Relaxed surfaces of ScCo6Ge6 (P6/mmm)

Miller indices refer to the conventional cell with roughly a = 5.0 Å, c = 7.7 Å. A slab's termination, or an adsorbate's site, needn't be the most stable one. Unless it was free, the lattice is the bulk crystal's, which may come from another functional.

A (0001) slab with H added as an adsorbate (12 Co, 12 Ge, 1 H and 2 Sc atoms), relaxed in RPBE with the first 16 atoms held:
27
Lattice="5.0908 0 0 0 8.8174 0 0 0 22.7299" pbc="T T F"
Ge 0 5.887 6.269
Ge 2.545 7.34 6.269
Ge 0 0.316 7.28
Ge 2.545 4.093 7.28
Co 2.545 0.017 8.165
Co 0 4.392 8.165
Co 1.273 6.613 8.244
Co 3.818 6.613 8.244
Co 1.273 2.204 8.263
Co 3.818 2.204 8.263
Sc 0 0 10.115
Ge 2.545 1.47 10.115
Ge 0 2.939 10.115
Sc 2.545 4.409 10.115
Ge 0 5.879 10.115
Ge 2.545 7.348 10.115
Co 1.272 2.21 11.986
Co 3.819 2.21 11.986
Co 1.271 6.621 12.025
Co 3.82 6.621 12.025
Co 2.545 8.811 12.04
Co 0 4.41 12.079
Ge 2.545 4.611 12.944
H 0 5.874 12.924
Ge 0 8.653 12.937
Ge 2.545 1.461 13.991
Ge 0 2.886 14.006

A (0001) slab with H added as an adsorbate (12 Co, 12 Ge, 1 H and 2 Sc atoms), relaxed in RPBE with the first 16 atoms held:
27
Lattice="5.0908 0 0 0 8.8174 0 0 0 22.7299" pbc="T T F"
Ge 0 5.887 6.269
Ge 2.545 7.34 6.269
Ge 0 0.316 7.28
Ge 2.545 4.093 7.28
Co 2.545 0.017 8.165
Co 0 4.392 8.165
Co 1.273 6.613 8.244
Co 3.818 6.613 8.244
Co 1.273 2.204 8.263
Co 3.818 2.204 8.263
Sc 0 0 10.115
Ge 2.545 1.47 10.115
Ge 0 2.939 10.115
Sc 2.545 4.409 10.115
Ge 0 5.879 10.115
Ge 2.545 7.348 10.115
Co 1.209 2.085 11.992
Co 3.882 2.085 11.992
Co 0 4.409 12.012
Co 1.267 6.612 11.967
Co 3.823 6.612 11.967
Co 2.545 8.786 12.058
Ge 0 8.586 12.892
Ge 2.545 4.787 12.968
Ge 2.545 1.615 13.921
Ge 0 3.055 13.959
H 0 8.653 14.452

A (0001) slab (12 Co, 12 Ge and 2 Sc atoms), relaxed in RPBE with the first 16 atoms held:
26
Lattice="5.0908 0 0 0 8.8174 0 0 0 22.7299" pbc="T T F"
Ge 0 5.887 6.269
Ge 2.545 7.34 6.269
Ge 0 0.316 7.28
Ge 2.545 4.093 7.28
Co 2.545 0.017 8.165
Co 0 4.392 8.165
Co 1.273 6.613 8.244
Co 3.818 6.613 8.244
Co 1.273 2.204 8.263
Co 3.818 2.204 8.263
Sc 0 0 10.115
Ge 2.545 1.47 10.115
Ge 0 2.939 10.115
Sc 2.545 4.409 10.115
Ge 0 5.879 10.115
Ge 2.545 7.348 10.115
Co 1.278 2.216 11.988
Co 3.813 2.216 11.988
Co 1.274 6.613 11.968
Co 3.817 6.613 11.968
Co 0 4.428 12.066
Co 2.545 8.803 12.058
Ge 2.545 4.721 12.947
Ge 0 8.501 12.954
Ge 2.545 1.46 13.965
Ge 0 2.923 13.963

A (0001) slab with CH3 added as an adsorbate (1 C, 12 Co, 12 Ge, 3 H and 2 Sc atoms), relaxed in RPBE with the first 16 atoms held:
30
Lattice="5.0908 0 0 0 8.8174 0 0 0 22.7299" pbc="T T F"
Ge 0 5.887 6.269
Ge 2.545 7.34 6.269
Ge 0 0.316 7.28
Ge 2.545 4.093 7.28
Co 2.545 0.017 8.165
Co 0 4.392 8.165
Co 1.273 6.613 8.244
Co 3.818 6.613 8.244
Co 1.273 2.204 8.263
Co 3.818 2.204 8.263
Sc 0 0 10.115
Ge 2.545 1.47 10.115
Ge 0 2.939 10.115
Sc 2.545 4.409 10.115
Ge 0 5.879 10.115
Ge 2.545 7.348 10.115
Co 3.792 6.652 11.947
Co 4.122 1.856 11.994
Co 1.556 2.57 12.006
Co 4.908 4.418 12.014
Co 1.27 6.539 11.955
Co 2.412 8.816 12.022
Ge 2.564 4.713 12.865
Ge 0.015 8.474 12.952
Ge 2.578 1.529 13.879
Ge 5.047 2.969 13.915
C 5.062 8.17 14.956
H 0.784 7.473 15.195
H 4.098 7.713 15.21
H 0.103 0.283 15.52

A (0001) slab with H added as an adsorbate (12 Co, 12 Ge, 1 H and 2 Sc atoms), relaxed in RPBE with the first 16 atoms held:
27
Lattice="5.0908 0 0 0 8.8174 0 0 0 22.7299" pbc="T T F"
Ge 0 5.887 6.269
Ge 2.545 7.34 6.269
Ge 0 0.316 7.28
Ge 2.545 4.093 7.28
Co 2.545 0.017 8.165
Co 0 4.392 8.165
Co 1.273 6.613 8.244
Co 3.818 6.613 8.244
Co 1.273 2.204 8.263
Co 3.818 2.204 8.263
Sc 0 0 10.115
Ge 2.545 1.47 10.115
Ge 0 2.939 10.115
Sc 2.545 4.409 10.115
Ge 0 5.879 10.115
Ge 2.545 7.348 10.115
Co 2.374 0.004 12.01
Co 4.079 1.887 12.01
Co 1.54 2.539 12.02
Co 1.28 6.524 12.031
Co 3.828 6.713 12.029
Co 4.89 4.398 12.056
Ge 2.555 4.64 12.865
H 5.06 5.867 12.908
Ge 0.053 8.617 12.869
Ge 2.505 1.445 13.963
Ge 5.066 2.888 13.974

A (0001) slab with H added as an adsorbate (12 Co, 12 Ge, 1 H and 2 Sc atoms), relaxed in RPBE with the first 16 atoms held:
27
Lattice="5.0908 0 0 0 8.8174 0 0 0 22.7299" pbc="T T F"
Ge 0 5.887 6.269
Ge 2.545 7.34 6.269
Ge 0 0.316 7.28
Ge 2.545 4.093 7.28
Co 2.545 0.017 8.165
Co 0 4.392 8.165
Co 1.273 6.613 8.244
Co 3.818 6.613 8.244
Co 1.273 2.204 8.263
Co 3.818 2.204 8.263
Sc 0 0 10.115
Ge 2.545 1.47 10.115
Ge 0 2.939 10.115
Sc 2.545 4.409 10.115
Ge 0 5.879 10.115
Ge 2.545 7.348 10.115
Co 1.585 2.586 12.022
Co 4.875 4.415 11.998
Co 1.265 6.54 11.976
Co 3.81 6.702 11.981
Co 2.345 8.809 11.99
Co 4.134 1.825 12.092
Ge 2.584 4.736 12.874
Ge 0.055 8.507 12.872
Ge 2.541 1.408 13.908
Ge 0.089 2.953 13.854
H 0.052 3.312 15.364

A (0001) slab (12 Co, 12 Ge and 2 Sc atoms), relaxed in RPBE with the first 16 atoms held:
26
Lattice="5.0908 0 0 0 8.8174 0 0 0 22.7299" pbc="T T F"
Ge 0 5.887 6.269
Ge 2.545 7.34 6.269
Ge 0 0.316 7.28
Ge 2.545 4.093 7.28
Co 2.545 0.017 8.165
Co 0 4.392 8.165
Co 1.273 6.613 8.244
Co 3.818 6.613 8.244
Co 1.273 2.204 8.263
Co 3.818 2.204 8.263
Sc 0 0 10.115
Ge 2.545 1.47 10.115
Ge 0 2.939 10.115
Sc 2.545 4.409 10.115
Ge 0 5.879 10.115
Ge 2.545 7.348 10.115
Co 4.12 1.836 12.014
Co 1.574 2.572 12.012
Co 4.919 4.411 12.026
Co 1.268 6.538 11.979
Co 3.815 6.688 11.98
Co 2.374 8.816 12.026
Ge 2.588 4.708 12.866
Ge 0.044 8.519 12.867
Ge 2.512 1.474 13.933
Ge 5.059 2.936 13.935
